Relaxed surfaces of BaBi2Ta2O9 (Cmc21)

Miller indices refer to the conventional cell with roughly a = 25.5 Å, b = 5.6 Å, c = 5.6 Å. A slab's termination, or an adsorbate's site, needn't be the most stable one. Unless it was free, the lattice is the bulk crystal's, which may come from another functional.

A (110) slab with H added as an adsorbate (4 Ba, 8 Bi, 1 H, 36 O and 8 Ta atoms, net moment 0.3 μB), relaxed in r2SCAN with the first 37 atoms held:
57
Lattice="5.6367 0 0 0 12.9562 0 0 0 26.1468" pbc="T T F"
O 2.703 10.012 5.876
Bi 0.348 6.352 7.065
O 2.617 7.312 7.192
O 3.315 12.735 7.176
Ba 0.044 11.915 7.257
Ta 2.828 9.145 7.409
O 1.084 1.438 7.546
O 1.547 4.857 7.835
O 4.527 4.946 7.817
Ta 2.651 0.945 8.411
O 4.373 9.638 8.419
O 1.421 9.76 8.499
O 3.466 2.568 8.843
Bi 0.055 3.345 8.877
O 0.16 7.275 8.953
Bi 3.023 5.702 9.199
O 4.34 0.072 9.671
O 1.569 0.07 9.79
Ta 0.054 8.945 9.923
O 1.693 4.299 10.498
O 4.482 4.438 10.531
Ba 2.913 10.93 10.484
O 0.075 10.814 10.584
Ta 0.012 0.097 11.018
O 4.266 8.528 11.108
O 1.492 8.536 11.171
O 0.005 1.89 11.301
Bi 3.204 2.959 11.518
Bi 0.385 5.152 12.129
O 2.824 6.221 12.346
O 1.448 12.539 12.539
O 4.31 12.531 12.476
Ta 2.83 8.014 12.629
O 1.663 3.673 13.116
O 4.511 3.812 13.149
O 2.893 10.253 13.062
Ba 0.095 10.137 13.162
Ta 2.875 12.162 13.724
O 1.453 8.032 14.013
O 4.285 8.034 14.065
Bi 0.195 2.364 14.466
O 2.97 0.851 14.708
Bi 2.912 4.631 14.753
O 0.593 5.51 14.811
O 4.284 11.357 15.088
Ta 0.046 7.212 15.189
O 1.552 11.42 15.239
O 1.696 3.136 15.826
O 4.341 3.201 15.808
O 4.004 6.712 16.331
Ta 0.002 11.94 16.251
Ba 2.948 9.29 16.384
O 5.374 0.785 16.605
O 0.76 8.041 16.634
Bi 3.125 1.704 16.684
H 4.26 6.339 17.182
O 5.373 10.882 17.652

A (110) slab with H added as an adsorbate (4 Ba, 8 Bi, 1 H, 36 O and 8 Ta atoms), relaxed in r2SCAN with the first 37 atoms held:
57
Lattice="5.6367 0 0 0 12.9562 0 0 0 26.1468" pbc="T T F"
O 2.703 10.012 5.876
Bi 0.348 6.352 7.065
O 2.617 7.312 7.192
O 3.315 12.735 7.176
Ba 0.044 11.915 7.257
Ta 2.828 9.145 7.409
O 1.084 1.438 7.546
O 1.547 4.857 7.835
O 4.527 4.946 7.817
Ta 2.651 0.945 8.411
O 4.373 9.638 8.419
O 1.421 9.76 8.499
O 3.466 2.568 8.843
Bi 0.055 3.345 8.877
O 0.16 7.275 8.953
Bi 3.023 5.702 9.199
O 4.34 0.072 9.671
O 1.569 0.07 9.79
Ta 0.054 8.945 9.923
O 1.693 4.299 10.498
O 4.482 4.438 10.531
Ba 2.913 10.93 10.484
O 0.075 10.814 10.584
Ta 0.012 0.097 11.018
O 4.266 8.528 11.108
O 1.492 8.536 11.171
O 0.005 1.89 11.301
Bi 3.204 2.959 11.518
Bi 0.385 5.152 12.129
O 2.824 6.221 12.346
O 1.448 12.539 12.539
O 4.31 12.531 12.476
Ta 2.83 8.014 12.629
O 1.663 3.673 13.116
O 4.511 3.812 13.149
O 2.893 10.253 13.062
Ba 0.095 10.137 13.162
Ta 2.873 12.156 13.741
O 4.375 8.046 13.869
O 1.5 8.019 13.983
Bi 0.14 2.352 14.294
O 2.964 0.872 14.71
Bi 2.96 4.761 14.798
O 0.704 5.52 14.883
O 4.275 11.35 15.145
Ta 5.514 7.149 15.218
O 1.555 11.423 15.207
O 4.336 3.151 15.756
O 1.573 3.12 15.931
O 3.902 6.588 16.016
Ba 2.859 9.173 16.317
Ta 0.041 11.934 16.269
H 0.924 3.523 16.527
O 0.51 8.24 16.52
O 5.388 0.793 16.628
Bi 3.274 1.577 16.762
O 5.589 10.947 17.725

A (110) slab with H added as an adsorbate (4 Ba, 8 Bi, 1 H, 36 O and 8 Ta atoms, net moment 1 μB), relaxed in r2SCAN with the first 37 atoms held:
57
Lattice="5.6367 0 0 0 12.9562 0 0 0 26.1468" pbc="T T F"
O 2.703 10.012 5.876
Bi 0.348 6.352 7.065
O 2.617 7.312 7.192
O 3.315 12.735 7.176
Ba 0.044 11.915 7.257
Ta 2.828 9.145 7.409
O 1.084 1.438 7.546
O 1.547 4.857 7.835
O 4.527 4.946 7.817
Ta 2.651 0.945 8.411
O 4.373 9.638 8.419
O 1.421 9.76 8.499
O 3.466 2.568 8.843
Bi 0.055 3.345 8.877
O 0.16 7.275 8.953
Bi 3.023 5.702 9.199
O 4.34 0.072 9.671
O 1.569 0.07 9.79
Ta 0.054 8.945 9.923
O 1.693 4.299 10.498
O 4.482 4.438 10.531
Ba 2.913 10.93 10.484
O 0.075 10.814 10.584
Ta 0.012 0.097 11.018
O 4.266 8.528 11.108
O 1.492 8.536 11.171
O 0.005 1.89 11.301
Bi 3.204 2.959 11.518
Bi 0.385 5.152 12.129
O 2.824 6.221 12.346
O 1.448 12.539 12.539
O 4.31 12.531 12.476
Ta 2.83 8.014 12.629
O 1.663 3.673 13.116
O 4.511 3.812 13.149
O 2.893 10.253 13.062
Ba 0.095 10.137 13.162
O 4.389 8.024 13.85
Ta 2.876 12.215 13.752
O 1.51 8.009 13.985
Bi 0.088 2.334 14.329
O 3.043 0.941 14.565
Bi 2.928 4.774 14.77
O 0.677 5.519 14.876
Ta 5.492 7.155 15.225
O 4.262 11.371 15.167
O 1.551 11.501 15.225
O 4.312 3.198 15.737
O 1.559 3.151 15.934
O 3.888 6.611 16.029
Ba 2.84 9.203 16.291
Ta 0.025 11.985 16.267
H 0.921 3.587 16.519
O 0.487 8.288 16.495
O 5.382 0.855 16.608
Bi 3.301 1.699 16.899
O 5.594 11.02 17.738

A (110) slab (4 Ba, 8 Bi, 36 O and 8 Ta atoms), relaxed in r2SCAN with the first 37 atoms held:
56
Lattice="5.6367 0 0 0 12.9562 0 0 0 26.1468" pbc="T T F"
O 2.703 10.012 5.876
Bi 0.348 6.352 7.065
O 2.617 7.312 7.192
O 3.315 12.735 7.176
Ba 0.044 11.915 7.257
Ta 2.828 9.145 7.409
O 1.084 1.438 7.546
O 1.547 4.857 7.835
O 4.527 4.946 7.817
Ta 2.651 0.945 8.411
O 4.373 9.638 8.419
O 1.421 9.76 8.499
O 3.466 2.568 8.843
Bi 0.055 3.345 8.877
O 0.16 7.275 8.953
Bi 3.023 5.702 9.199
O 4.34 0.072 9.671
O 1.569 0.07 9.79
Ta 0.054 8.945 9.923
O 1.693 4.299 10.498
O 4.482 4.438 10.531
Ba 2.913 10.93 10.484
O 0.075 10.814 10.584
Ta 0.012 0.097 11.018
O 4.266 8.528 11.108
O 1.492 8.536 11.171
O 0.005 1.89 11.301
Bi 3.204 2.959 11.518
Bi 0.385 5.152 12.129
O 2.824 6.221 12.346
O 1.448 12.539 12.539
O 4.31 12.531 12.476
Ta 2.83 8.014 12.629
O 1.663 3.673 13.116
O 4.511 3.812 13.149
O 2.893 10.253 13.062
Ba 0.095 10.137 13.162
Ta 2.873 12.124 13.724
O 4.385 8.043 13.861
O 1.522 8.039 13.975
Bi 0.21 2.414 14.448
O 2.981 0.834 14.698
Bi 2.88 4.766 14.773
O 0.651 5.545 14.799
O 4.245 11.31 15.138
Ta 5.474 7.167 15.236
O 1.558 11.426 15.237
O 1.714 3.165 15.829
O 4.369 3.257 15.816
O 3.91 6.668 16.102
Ta 0.006 11.919 16.241
Ba 2.868 9.153 16.382
O 5.429 0.795 16.456
O 0.5 8.332 16.472
Bi 3.173 1.759 16.586
O 5.484 11.046 17.768

A (110) slab (4 Ba, 8 Bi, 36 O and 8 Ta atoms), relaxed in HSE06+D4 with the first 37 atoms held:
56
Lattice="5.6367 0 0 0 12.9562 0 0 0 26.1468" pbc="T T F"
O 2.703 10.012 5.876
Bi 0.348 6.352 7.065
O 2.617 7.312 7.192
O 3.315 12.735 7.176
Ba 0.044 11.915 7.257
Ta 2.828 9.145 7.409
O 1.084 1.438 7.546
O 1.547 4.857 7.835
O 4.527 4.946 7.817
Ta 2.651 0.945 8.411
O 4.373 9.638 8.419
O 1.421 9.76 8.499
O 3.466 2.568 8.843
Bi 0.055 3.345 8.877
O 0.16 7.275 8.953
Bi 3.023 5.702 9.199
O 4.34 0.072 9.671
O 1.569 0.07 9.79
Ta 0.054 8.945 9.923
O 1.693 4.299 10.498
O 4.482 4.438 10.531
Ba 2.913 10.93 10.484
O 0.075 10.814 10.584
Ta 0.012 0.097 11.018
O 4.266 8.528 11.108
O 1.492 8.536 11.171
O 0.005 1.89 11.301
Bi 3.204 2.959 11.518
Bi 0.385 5.152 12.129
O 2.824 6.221 12.346
O 1.448 12.539 12.539
O 4.31 12.531 12.476
Ta 2.83 8.014 12.629
O 1.663 3.673 13.116
O 4.511 3.812 13.149
O 2.893 10.253 13.062
Ba 0.095 10.137 13.162
Ta 2.873 12.12 13.714
O 4.392 8.048 13.839
O 1.518 8.048 13.961
Bi 0.202 2.414 14.418
O 2.975 0.833 14.668
Bi 2.866 4.753 14.744
O 0.652 5.555 14.764
O 4.238 11.308 15.13
Ta 5.472 7.166 15.212
O 1.548 11.434 15.206
O 1.71 3.155 15.787
O 4.358 3.244 15.769
O 3.907 6.675 16.063
Ta 0.007 11.929 16.214
Ba 2.845 9.136 16.344
O 5.424 0.799 16.411
O 0.509 8.314 16.449
Bi 3.167 1.761 16.535
O 5.537 11.078 17.748

A (110) slab with H added as an adsorbate (4 Ba, 8 Bi, 1 H, 36 O and 8 Ta atoms), relaxed in HSE06+D4 with the first 37 atoms held:
57
Lattice="5.6367 0 0 0 12.9562 0 0 0 26.1468" pbc="T T F"
O 2.703 10.012 5.876
Bi 0.348 6.352 7.065
O 2.617 7.312 7.192
O 3.315 12.735 7.176
Ba 0.044 11.915 7.257
Ta 2.828 9.145 7.409
O 1.084 1.438 7.546
O 1.547 4.857 7.835
O 4.527 4.946 7.817
Ta 2.651 0.945 8.411
O 4.373 9.638 8.419
O 1.421 9.76 8.499
O 3.466 2.568 8.843
Bi 0.055 3.345 8.877
O 0.16 7.275 8.953
Bi 3.023 5.702 9.199
O 4.34 0.072 9.671
O 1.569 0.07 9.79
Ta 0.054 8.945 9.923
O 1.693 4.299 10.498
O 4.482 4.438 10.531
Ba 2.913 10.93 10.484
O 0.075 10.814 10.584
Ta 0.012 0.097 11.018
O 4.266 8.528 11.108
O 1.492 8.536 11.171
O 0.005 1.89 11.301
Bi 3.204 2.959 11.518
Bi 0.385 5.152 12.129
O 2.824 6.221 12.346
O 1.448 12.539 12.539
O 4.31 12.531 12.476
Ta 2.83 8.014 12.629
O 1.663 3.673 13.116
O 4.511 3.812 13.149
O 2.893 10.253 13.062
Ba 0.095 10.137 13.162
Ta 2.875 12.157 13.712
O 1.451 8.041 13.996
O 4.292 8.038 14.043
Bi 0.19 2.371 14.435
O 2.971 0.843 14.683
Bi 2.905 4.62 14.726
O 0.596 5.526 14.776
O 4.281 11.353 15.074
Ta 0.047 7.215 15.168
O 1.548 11.426 15.217
O 1.697 3.129 15.783
O 4.332 3.191 15.765
Ta 0.001 11.944 16.226
O 4.014 6.731 16.308
Ba 2.926 9.287 16.343
O 5.363 0.782 16.564
Bi 3.124 1.708 16.632
O 0.777 8.037 16.601
H 4.259 6.374 17.165
O 5.401 10.898 17.631
